Relaxed structures from a DFT study of Tl on Ga's site at the coherent twin boundary on (111) in GaAs (F-43m); a rotation twin

They can include metastable forms, forms that only their symmetry keeps from distorting, and reference structures, such as a clean host or a free molecule. Many lattices were held, and may come from another functional. Learned potentials proposed many of the starting structures, and made any amorphous part.

A periodic cell with the fault and a point defect at one site (120 As, 119 Ga and 1 Tl atoms), relaxed in r2SCAN:
240
Lattice="12.0318 -6.9465 0 0 13.8931 0 0 0 32.7749" pbc="T T T"
As 10.007 -3.463 2.408
As 0.001 -0.001 2.437
As 4.012 -0.001 2.437
As 8.018 0.002 2.434
As 2.006 3.472 2.437
As 6.037 3.484 2.407
As 10.032 3.474 2.434
As 0 6.94 2.434
As 4.012 6.94 2.434
As 8.026 6.948 2.434
As 2.006 10.395 2.408
As 6.011 10.42 2.434
Ga 12.008 -4.618 3.218
Ga 4.037 2.329 3.218
Ga 2.007 12.705 3.218
Ga 8.017 -4.629 3.251
Ga 6.016 -1.159 3.258
Ga 10.022 -1.156 3.251
Ga 8.028 2.317 3.25
Ga 2.006 5.786 3.258
Ga 6.022 5.791 3.25
Ga 10.029 5.788 3.257
Ga 0.001 9.254 3.251
Ga 4.011 9.255 3.251
As 11.888 -4.549 5.652
As 6.01 -1.155 5.714
As 10.003 -1.141 5.707
As 8.051 2.325 5.707
As 12.028 2.283 5.707
As 4.156 2.397 5.652
As 2.006 5.778 5.714
As 6.041 5.806 5.707
As 10.035 5.791 5.714
As 4.015 9.23 5.707
As 7.993 9.271 5.707
As 2.006 12.567 5.652
Ga 8.014 -2.313 6.538
Ga 12.004 -2.282 6.537
Tl 2.006 1.157 6.545
Ga 6.063 1.164 6.537
Ga 10.028 1.156 6.538
Ga 8.031 4.635 6.537
Ga 12.017 4.587 6.536
Ga 4.041 4.665 6.536
Ga 2.006 8.093 6.538
Ga 6.017 8.103 6.538
Ga 9.983 8.11 6.536
Ga 4.028 11.534 6.537
As 10.027 -5.789 9.008
As 8.021 -2.317 9.008
As 6.016 1.158 9.008
As 10.027 1.156 9.009
As -0.001 4.629 9.008
As 4.012 4.629 9.008
As 8.022 4.63 9.007
As 2.005 8.102 9.008
As 6.016 8.103 9.009
As 0.002 11.575 9.008
As 4.01 11.575 9.008
As 2.006 1.156 9.191
Ga 6.016 -1.159 9.829
Ga 10.026 -1.159 9.831
Ga 8.021 2.314 9.831
Ga 2.005 5.787 9.829
Ga 6.016 5.787 9.831
Ga 10.027 5.787 9.829
Ga 0 9.26 9.831
Ga 4.01 9.26 9.831
Ga 8.021 9.261 9.831
Ga 12.009 -4.62 9.871
Ga 4.034 2.327 9.871
Ga 2.005 12.707 9.871
As 8.02 -4.629 12.286
As 12.017 -4.622 12.318
As 6.015 -1.157 12.284
As 10.025 -1.158 12.287
As 4.026 2.324 12.318
As 8.022 2.317 12.286
As 2.006 5.788 12.284
As 6.018 5.789 12.286
As 10.027 5.789 12.284
As 0.001 9.26 12.286
As 4.01 9.26 12.286
As 2.005 12.718 12.318
Ga 6.014 -3.473 13.103
Ga 10.014 -3.466 13.123
Ga 4.013 -0.001 13.111
Ga 8.02 0.002 13.102
Ga 2.005 3.476 13.111
Ga 6.027 3.48 13.122
Ga 10.028 3.473 13.102
Ga -0.001 6.945 13.103
Ga 4.012 6.945 13.102
Ga 8.022 6.948 13.102
Ga 12.029 6.945 13.111
Ga 2.005 10.406 13.123
As 12.03 -6.947 15.565
As 6.015 -3.472 15.559
As 10.02 -3.469 15.573
As 4.011 0 15.565
As 8.02 0.001 15.558
As 2.005 3.475 15.565
As 6.021 3.477 15.573
As 10.027 3.474 15.558
As 0 6.947 15.559
As 4.01 6.947 15.558
As 8.021 6.947 15.558
As 2.005 10.414 15.573
Ga 10.024 -5.788 16.38
Ga 4.011 -2.316 16.38
Ga 8.015 -2.312 16.383
Ga 12.03 -2.313 16.38
Ga 2.004 1.158 16.379
Ga 6.017 1.159 16.38
Ga 10.026 1.158 16.376
Ga 4.011 4.633 16.38
Ga 8.025 4.634 16.383
Ga 12.03 4.63 16.38
Ga 2.005 8.099 16.383
Ga 6.015 8.105 16.376
As 10.026 -5.788 18.834
As 4.011 -2.315 18.834
As 8.019 -2.313 18.836
As 2.005 1.159 18.834
As 6.016 1.158 18.834
As 10.026 1.159 18.831
As 0 4.632 18.834
As 4.01 4.633 18.834
As 8.023 4.633 18.836
As 2.005 8.103 18.836
As 6.016 8.105 18.831
As -0.001 11.578 18.835
Ga 8.02 -4.63 19.649
Ga 2.005 -1.157 19.649
Ga 10.026 -1.156 19.65
Ga -0.001 2.316 19.649
Ga 4.011 2.317 19.649
Ga 8.021 2.316 19.649
Ga 6.016 5.79 19.649
Ga -0.001 9.262 19.649
Ga 4.011 9.262 19.65
Ga 6.014 -1.156 19.653
Ga 2.005 5.789 19.653
Ga 10.027 5.79 19.653
As 8.021 -4.63 22.102
As 2.005 -1.157 22.102
As 6.015 -1.156 22.105
As 10.027 -1.157 22.102
As 0 2.316 22.102
As 4.01 2.317 22.102
As 8.021 2.317 22.102
As 2.005 5.789 22.105
As 6.016 5.79 22.102
As 10.027 5.79 22.105
As 0 9.263 22.102
As 4.011 9.263 22.102
Ga 6.016 -3.473 22.925
Ga 10.026 -3.472 22.925
Ga 0 0.001 22.925
Ga 4.009 0.002 22.925
Ga 8.021 0.001 22.925
Ga 2.005 3.473 22.925
Ga 6.015 3.474 22.925
Ga 10.026 3.474 22.925
Ga -0.001 6.948 22.925
Ga 4.011 6.948 22.925
Ga 8.02 6.948 22.925
Ga 2.005 10.421 22.925
As 6.016 -3.473 25.392
As 10.027 -3.472 25.393
As 0.001 0.002 25.392
As 4.01 0.002 25.391
As 8.022 0.001 25.392
As 2.005 3.473 25.392
As 6.016 3.474 25.393
As 10.026 3.474 25.392
As 0 6.948 25.392
As 4.011 6.948 25.392
As 8.021 6.947 25.392
As 2.006 10.421 25.393
Ga 8.022 -4.63 26.211
Ga 2.006 -1.156 26.212
Ga 6.015 -1.156 26.207
Ga 10.027 -1.156 26.211
Ga 0.001 2.316 26.212
Ga 4.011 2.317 26.212
Ga 8.022 2.316 26.211
Ga 2.006 5.789 26.208
Ga 6.016 5.79 26.211
Ga 10.028 5.791 26.207
Ga 0 9.263 26.211
Ga 4.012 9.263 26.211
As 8.021 -4.631 28.663
As 2.006 -1.157 28.664
As 6.013 -1.156 28.658
As 10.026 -1.157 28.664
As 0.001 2.316 28.665
As 4.01 2.316 28.664
As 8.022 2.316 28.663
As 2.005 5.787 28.658
As 6.016 5.79 28.663
As 10.029 5.791 28.658
As 0 9.263 28.664
As 4.011 9.262 28.663
Ga 10.027 -5.789 29.479
Ga 4.012 -2.315 29.479
Ga 8.017 -2.313 29.473
Ga 2.006 1.158 29.483
Ga 6.016 1.158 29.479
Ga 10.027 1.158 29.481
Ga 0.001 4.632 29.479
Ga 4.011 4.632 29.479
Ga 8.026 4.634 29.473
Ga 2.005 8.1 29.473
Ga 6.016 8.105 29.481
Ga 0 11.579 29.479
As 10.028 -5.788 31.933
As 4.009 -2.316 31.933
As 8.012 -2.31 31.925
As 2.006 1.158 31.939
As 6.015 1.159 31.933
As 10.027 1.158 31.937
As -0.001 4.63 31.933
As 4.012 4.63 31.933
As 8.031 4.636 31.925
As 2.006 8.093 31.926
As 6.016 8.104 31.937
As 0.002 11.578 31.933
Ga 10.015 -3.467 32.734
Ga 6.028 3.48 32.734
Ga 2.006 10.406 32.735
Ga 6.013 -3.473 32.753
Ga 0 0 32.756
Ga 4.012 -0.001 32.755
Ga 8.019 0.002 32.753
Ga 2.006 3.474 32.755
Ga 10.03 3.474 32.753
Ga 0 6.944 32.753
Ga 4.012 6.943 32.753
Ga 8.024 6.949 32.752

A periodic cell with the fault and a point defect at one site (120 As, 119 Ga and 1 Tl atoms), relaxed in r2SCAN:
240
Lattice="12.0318 -6.9465 0 0 13.8931 0 0 0 32.7749" pbc="T T T"
As 10.025 -3.474 2.426
As 4.013 -0.002 2.438
As 8.024 -0.004 2.433
As 12.03 -0.002 2.426
As 2.01 3.468 2.438
As 6.016 3.468 2.438
As 10.033 3.472 2.426
As 4.013 6.942 2.432
As 8.029 6.945 2.427
As 2.008 10.41 2.426
As 6.018 10.41 2.426
As 0.003 13.889 2.433
Ga 12.028 -4.631 3.241
Ga 6.019 -1.17 3.241
Ga 8.031 2.316 3.241
Ga 2.001 5.789 3.241
Ga 6.025 5.789 3.241
Ga 0.003 9.258 3.247
Ga 8.024 9.259 3.247
Ga 2.008 12.723 3.241
Ga 10.029 -1.161 3.251
Ga 4.013 2.311 3.271
Ga 10.03 5.786 3.251
Ga 4.014 9.257 3.251
As 12.021 -4.63 5.69
As 6.021 -1.176 5.691
As 10.029 -1.161 5.706
As 4.013 2.311 5.731
As 8.037 2.317 5.691
As 1.997 5.794 5.691
As 6.03 5.794 5.691
As 10.029 5.785 5.706
As 0.003 9.258 5.701
As 4.013 9.258 5.706
As 8.024 9.259 5.701
As 2.006 12.717 5.691
Ga 8.027 -2.323 6.532
Ga 1.982 1.139 6.496
Ga 6.044 1.139 6.496
Ga 10.034 1.154 6.531
Ga 0.003 4.628 6.529
Ga 8.024 4.628 6.529
Ga 4.013 4.657 6.495
Ga 2.006 8.105 6.531
Ga 6.021 8.106 6.531
Ga 10.025 8.1 6.531
Ga 0 11.57 6.531
Ga 4.014 11.573 6.529
As 1.86 1.071 8.945
As 6.162 1.072 8.945
As 4.012 4.797 8.944
As 4.012 -2.311 9.001
As 8.044 -2.337 9.002
As 10.056 1.147 9.002
As 0.007 4.626 9.001
As 8.016 4.626 9.001
As 12.011 4.609 9.002
As 2.001 8.131 9.002
As 6.024 8.131 9.002
As 9.999 8.094 9.002
Ga 11.988 -4.636 9.825
Ga 6.041 -1.196 9.825
Ga 10.035 -1.163 9.824
Tl 4.011 2.314 9.835
Ga 8.066 2.31 9.824
Ga 1.987 5.826 9.825
Ga 6.036 5.826 9.824
Ga 10.02 5.783 9.824
Ga 0.001 9.26 9.831
Ga 4.012 9.268 9.824
Ga 8.022 9.26 9.831
Ga 1.981 12.696 9.825
As 8.021 -4.63 12.286
As 2.005 -1.157 12.282
As 6.017 -1.156 12.282
As 10.03 -1.158 12.28
As 0 2.315 12.282
As 8.022 2.316 12.282
As 2.006 5.79 12.282
As 6.015 5.79 12.281
As 10.024 5.788 12.28
As 0 9.263 12.286
As 4.011 9.266 12.281
As 4.011 2.316 12.468
Ga 6.016 -3.472 13.104
Ga 10.027 -3.473 13.103
Ga 4.01 -0.027 13.144
Ga 8.024 -0.001 13.101
Ga 1.981 3.487 13.143
Ga 6.041 3.488 13.144
Ga 10.026 3.474 13.103
Ga 0.001 6.947 13.104
Ga 4.011 6.95 13.1
Ga 8.02 6.947 13.103
Ga 12.029 6.946 13.101
Ga 2.005 10.421 13.103
As 6.014 -3.471 15.561
As 10.025 -3.469 15.561
As -0.001 0.003 15.558
As 4.01 -0.016 15.592
As 8.021 0.003 15.558
As 12.03 0.002 15.561
As 1.988 3.486 15.592
As 6.031 3.486 15.592
As 10.026 3.478 15.561
As 8.022 6.949 15.561
As 4.01 6.95 15.558
As 2.005 10.421 15.561
Ga 10.026 -5.784 16.378
Ga 8.018 -2.313 16.378
Ga 12.018 -2.306 16.399
Ga 2.002 1.159 16.384
Ga 6.017 1.159 16.384
Ga 10.025 1.162 16.378
Ga 4.009 4.637 16.383
Ga 8.032 4.641 16.399
Ga 2.003 8.106 16.378
Ga 6.016 8.107 16.378
Ga 0 11.58 16.378
Ga 4.009 11.566 16.399
As 10.025 -5.784 18.834
As 8.019 -2.311 18.834
As 12.024 -2.308 18.849
As 2.002 1.161 18.839
As 6.016 1.161 18.838
As 10.024 1.162 18.834
As 4.009 4.637 18.838
As 8.026 4.639 18.849
As 2.004 8.107 18.834
As 6.014 8.108 18.834
As -0.001 11.581 18.834
As 4.009 11.575 18.849
Ga 8.019 -4.627 19.651
Ga 12.028 -4.628 19.655
Ga 2.002 -1.155 19.655
Ga 6.014 -1.155 19.655
Ga 10.02 -1.151 19.659
Ga 4.009 2.319 19.652
Ga 8.02 2.319 19.655
Ga 12.03 2.319 19.651
Ga 2.003 5.793 19.655
Ga 6.014 5.794 19.655
Ga 10.03 5.796 19.658
Ga 4.009 9.26 19.659
As 8.019 -4.628 22.105
As 12.029 -4.629 22.108
As 2.002 -1.155 22.108
As 6.014 -1.154 22.107
As 10.022 -1.154 22.11
As 4.008 2.319 22.105
As 8.019 2.318 22.107
As 12.029 2.318 22.105
As 2.003 5.792 22.107
As 6.013 5.793 22.107
As 10.026 5.793 22.11
As 4.008 9.263 22.11
Ga 12.03 -6.943 22.932
Ga 6.014 -3.47 22.929
Ga 10.023 -3.471 22.929
Ga 4.008 0.003 22.928
Ga 8.018 0.004 22.932
Ga 12.029 0.003 22.929
Ga 2.003 3.476 22.927
Ga 6.013 3.476 22.928
Ga 10.024 3.476 22.928
Ga 4.008 6.949 22.931
Ga 8.019 6.95 22.928
Ga 2.002 10.422 22.928
As 12.03 -6.945 25.398
As 6.015 -3.471 25.396
As 10.025 -3.472 25.396
As 4.009 0.002 25.395
As 8.019 0.002 25.398
As 12.03 0.001 25.396
As 2.004 3.474 25.395
As 6.014 3.475 25.395
As 10.025 3.474 25.395
As 4.009 6.948 25.398
As 8.019 6.948 25.395
As 2.003 10.421 25.395
Ga 8.02 -4.629 26.214
Ga 2.004 -1.156 26.214
Ga 6.014 -1.156 26.214
Ga 10.026 -1.157 26.214
Ga 0 2.317 26.214
Ga 4.01 2.317 26.214
Ga 8.019 2.318 26.214
Ga 2.004 5.79 26.214
Ga 6.015 5.79 26.214
Ga 10.024 5.79 26.214
Ga -0.001 9.263 26.214
Ga 4.009 9.265 26.214
As 8.021 -4.632 28.666
As 2.005 -1.158 28.666
As 6.015 -1.158 28.666
As 10.027 -1.159 28.666
As 0 2.315 28.666
As 4.01 2.314 28.667
As 8.02 2.315 28.666
As 2.005 5.787 28.666
As 6.015 5.787 28.666
As 10.024 5.787 28.666
As -0.001 9.261 28.665
As 4.01 9.262 28.666
Ga 10.027 -5.79 29.48
Ga 4.01 -2.315 29.484
Ga 8.02 -2.316 29.48
Ga 2.005 1.157 29.484
Ga 6.015 1.157 29.484
Ga 10.026 1.157 29.48
Ga 0.001 4.63 29.483
Ga 4.011 4.63 29.483
Ga 8.02 4.63 29.484
Ga 2.005 8.103 29.48
Ga 6.015 8.103 29.48
Ga 0 11.577 29.48
As 10.029 -5.791 31.933
As 4.012 -2.317 31.937
As 8.021 -2.318 31.933
As 2.006 1.154 31.938
As 6.017 1.155 31.938
As 10.026 1.156 31.933
As 0.003 4.627 31.937
As 4.012 4.628 31.938
As 8.021 4.627 31.938
As 2.007 8.1 31.933
As 6.017 8.1 31.933
As 0.002 11.575 31.933
Ga 10.026 -3.475 32.748
Ga 10.03 3.472 32.749
Ga 0 6.944 32.748
Ga 8.025 6.944 32.749
Ga 2.007 10.415 32.748
Ga 6.017 10.415 32.749
Ga 4.012 -0.001 32.758
Ga 8.023 -0.003 32.753
Ga 2.009 3.469 32.757
Ga 6.016 3.469 32.758
Ga 4.012 6.944 32.753
Ga 0.001 13.89 32.753

A periodic cell with the fault and a point defect at one site (120 As, 119 Ga and 1 Tl atoms), relaxed in r2SCAN:
240
Lattice="12.0318 -6.9465 0 0 13.8931 0 0 0 32.7749" pbc="T T T"
As 10.001 -3.463 2.435
As 4.012 -0.169 2.376
As 0.006 0.002 2.439
As 8.018 0.002 2.44
As 12.011 0.017 2.435
As 10.054 3.484 2.435
As 1.86 3.557 2.375
As 6.163 3.557 2.375
As 4.012 6.941 2.439
As 8.044 6.964 2.435
As 2.002 10.391 2.435
As 6.02 10.392 2.435
Ga 8.022 -4.631 3.26
Ga 11.988 -4.628 3.259
Ga 6.036 -1.198 3.259
Ga 10.021 -1.154 3.261
Tl 4.011 2.315 3.251
Ga 8.067 2.319 3.258
Ga 1.982 5.825 3.258
Ga 6.042 5.824 3.259
Ga 10.035 5.793 3.261
Ga 0.001 9.261 3.259
Ga 4.012 9.254 3.261
Ga 1.987 12.695 3.259
As 8.023 -4.631 5.715
As 2.009 -1.159 5.716
As 6.017 -1.159 5.715
As 10.028 -1.157 5.717
As 0.002 2.316 5.716
As 8.023 2.316 5.715
As 2.007 5.787 5.715
As 6.019 5.787 5.716
As 10.03 5.789 5.717
As 0.002 9.261 5.715
As 4.013 9.259 5.717
As 4.012 2.314 5.887
Ga 10.029 -5.788 6.541
Ga 4.013 -2.318 6.542
Ga 8.022 -2.316 6.541
Ga 10.029 1.159 6.541
Ga 0.001 4.632 6.542
Ga 8.025 4.631 6.542
Ga 2.006 8.102 6.541
Ga 6.02 8.103 6.541
Ga 0.004 11.576 6.541
Ga 1.986 1.145 6.58
Ga 6.04 1.145 6.579
Ga 4.013 4.655 6.58
As 10.028 -5.79 9.011
As 4.014 -2.315 9.013
As 8.026 -2.317 9.011
As 1.996 1.15 9.041
As 6.032 1.149 9.041
As 10.031 1.157 9.011
As 0.004 4.63 9.013
As 4.013 4.645 9.041
As 8.023 4.63 9.012
As 2.008 8.106 9.011
As 6.02 8.105 9.011
As 0.002 11.576 9.011
Ga 8.024 -4.632 9.831
Ga 12.026 -4.63 9.844
Ga 6.022 -1.168 9.844
Ga 10.03 -1.159 9.831
Ga 4.013 2.314 9.832
Ga 8.032 2.316 9.843
Ga 2.002 5.795 9.844
Ga 6.024 5.795 9.844
Ga 10.028 5.787 9.831
Ga 0.003 9.261 9.831
Ga 4.014 9.262 9.831
Ga 2.005 12.726 9.844
As 8.025 -4.631 12.285
As 6.019 -1.162 12.294
As 10.03 -1.157 12.285
As 0 2.318 12.294
As 4.014 2.316 12.287
As 8.028 2.318 12.293
As 2.005 5.791 12.294
As 6.023 5.791 12.294
As 10.031 5.789 12.285
As 0.003 9.262 12.285
As 4.014 9.262 12.285
As 2.009 12.731 12.294
Ga 10.026 -3.471 13.106
Ga 0.003 0 13.105
Ga 4.014 0 13.104
Ga 8.025 0 13.104
Ga 2.008 3.473 13.104
Ga 6.019 3.473 13.104
Ga 10.033 3.475 13.106
Ga 0 6.948 13.107
Ga 4.014 6.947 13.104
Ga 8.028 6.948 13.106
Ga 2.009 10.416 13.106
Ga 6.019 10.416 13.107
As 6.018 -3.474 15.561
As 10.027 -3.472 15.56
As 0.002 0 15.559
As 4.013 0 15.558
As 8.023 0.001 15.559
As 2.007 3.474 15.559
As 6.018 3.474 15.559
As 10.03 3.475 15.56
As 0.001 6.948 15.56
As 4.013 6.947 15.559
As 8.025 6.948 15.56
As 2.007 10.419 15.56
Ga 10.029 -5.788 16.377
Ga 4.012 -2.316 16.375
Ga 8.022 -2.314 16.377
Ga 2.007 1.158 16.375
Ga 6.018 1.158 16.375
Ga 10.028 1.159 16.377
Ga 0.001 4.632 16.375
Ga 4.013 4.631 16.375
Ga 8.024 4.632 16.375
Ga 2.007 8.104 16.377
Ga 6.018 8.104 16.377
Ga 0.003 11.578 16.377
As 10.027 -5.788 18.831
As 4.01 -2.316 18.829
As 8.021 -2.315 18.831
As 2.005 1.158 18.829
As 6.016 1.158 18.829
As 10.026 1.159 18.831
As -0.001 4.632 18.829
As 4.01 4.632 18.83
As 8.022 4.632 18.829
As 2.005 8.104 18.831
As 6.016 8.104 18.831
As 0 11.578 18.831
Ga 8.02 -4.631 19.647
Ga 2.006 -1.157 19.646
Ga 6.014 -1.158 19.646
Ga 10.026 -1.157 19.647
Ga 0 2.316 19.646
Ga 4.01 2.316 19.645
Ga 8.02 2.317 19.646
Ga 2.004 5.789 19.646
Ga 6.016 5.788 19.646
Ga 10.026 5.789 19.647
Ga 0 9.262 19.647
Ga 4.01 9.263 19.647
As 8.019 -4.63 22.1
As 12.03 -4.629 22.098
As 2.004 -1.158 22.099
As 6.013 -1.158 22.099
As 10.024 -1.157 22.1
As 4.009 2.316 22.098
As 8.019 2.317 22.099
As 12.03 2.316 22.1
As 2.002 5.789 22.099
As 6.015 5.789 22.099
As 10.025 5.789 22.1
As 4.008 9.262 22.1
Ga 6.014 -3.473 22.923
Ga 10.024 -3.473 22.922
Ga -0.001 0.001 22.918
Ga 4.008 0.001 22.922
Ga 8.017 0.001 22.918
Ga 12.029 0.001 22.923
Ga 2.003 3.473 22.922
Ga 6.013 3.473 22.922
Ga 10.024 3.473 22.922
Ga 4.008 6.945 22.918
Ga 8.019 6.947 22.922
Ga 2.003 10.42 22.922
As 10.023 -3.472 25.39
As 0 0.002 25.384
As 4.007 0.001 25.389
As 8.015 0.002 25.384
As 12.028 0.001 25.39
As 2.002 3.474 25.389
As 6.012 3.474 25.39
As 10.024 3.474 25.39
As 4.007 6.943 25.384
As 8.019 6.948 25.39
As 2.002 10.42 25.39
As 6.013 10.419 25.39
Ga 8.018 -4.63 26.21
Ga 12.029 -4.631 26.207
Ga 2.002 -1.157 26.207
Ga 6.013 -1.157 26.207
Ga 10.019 -1.154 26.202
Ga 4.008 2.316 26.209
Ga 8.018 2.316 26.207
Ga 12.029 2.316 26.21
Ga 2.003 5.789 26.207
Ga 6.013 5.789 26.207
Ga 10.029 5.792 26.202
Ga 4.008 9.257 26.202
As 12.029 -4.63 28.659
As 2.003 -1.158 28.66
As 6.011 -1.158 28.659
As 10.013 -1.152 28.653
As 4.007 2.315 28.663
As 8.018 2.317 28.659
As 12.029 2.316 28.664
As 2.001 5.788 28.66
As 6.013 5.788 28.659
As 10.033 5.795 28.652
As 4.007 9.25 28.653
As 8.018 9.262 28.664
Ga 10.026 -5.786 29.479
Ga 8.015 -2.315 29.479
Ga 12.017 -2.308 29.459
Ga 2.002 1.158 29.481
Ga 6.013 1.158 29.48
Ga 10.022 1.161 29.479
Ga 4.008 4.631 29.48
Ga 8.03 4.638 29.46
Ga 2.001 8.101 29.479
Ga 6.014 8.101 29.479
Ga 0 11.579 29.479
Ga 4.008 11.564 29.459
As 10.028 -5.785 31.935
As 8.015 -2.314 31.935
As 12.009 -2.304 31.908
As 2.004 1.157 31.937
As 6.015 1.157 31.936
As 10.022 1.161 31.935
As 4.009 4.631 31.936
As 8.041 4.643 31.908
As 2.003 8.099 31.935
As 6.016 8.1 31.935
As 0.003 11.579 31.935
As 4.009 11.552 31.908
Ga 4.01 -0.031 32.716
Ga 1.978 3.488 32.715
Ga 6.041 3.488 32.715
Ga 10.02 -3.47 32.753
Ga -0.001 0 32.758
Ga 8.02 0.001 32.757
Ga 12.026 0.003 32.752
Ga 10.031 3.476 32.753
Ga 4.01 6.946 32.757
Ga 8.025 6.95 32.753
Ga 2.004 10.413 32.753
Ga 6.015 10.414 32.752
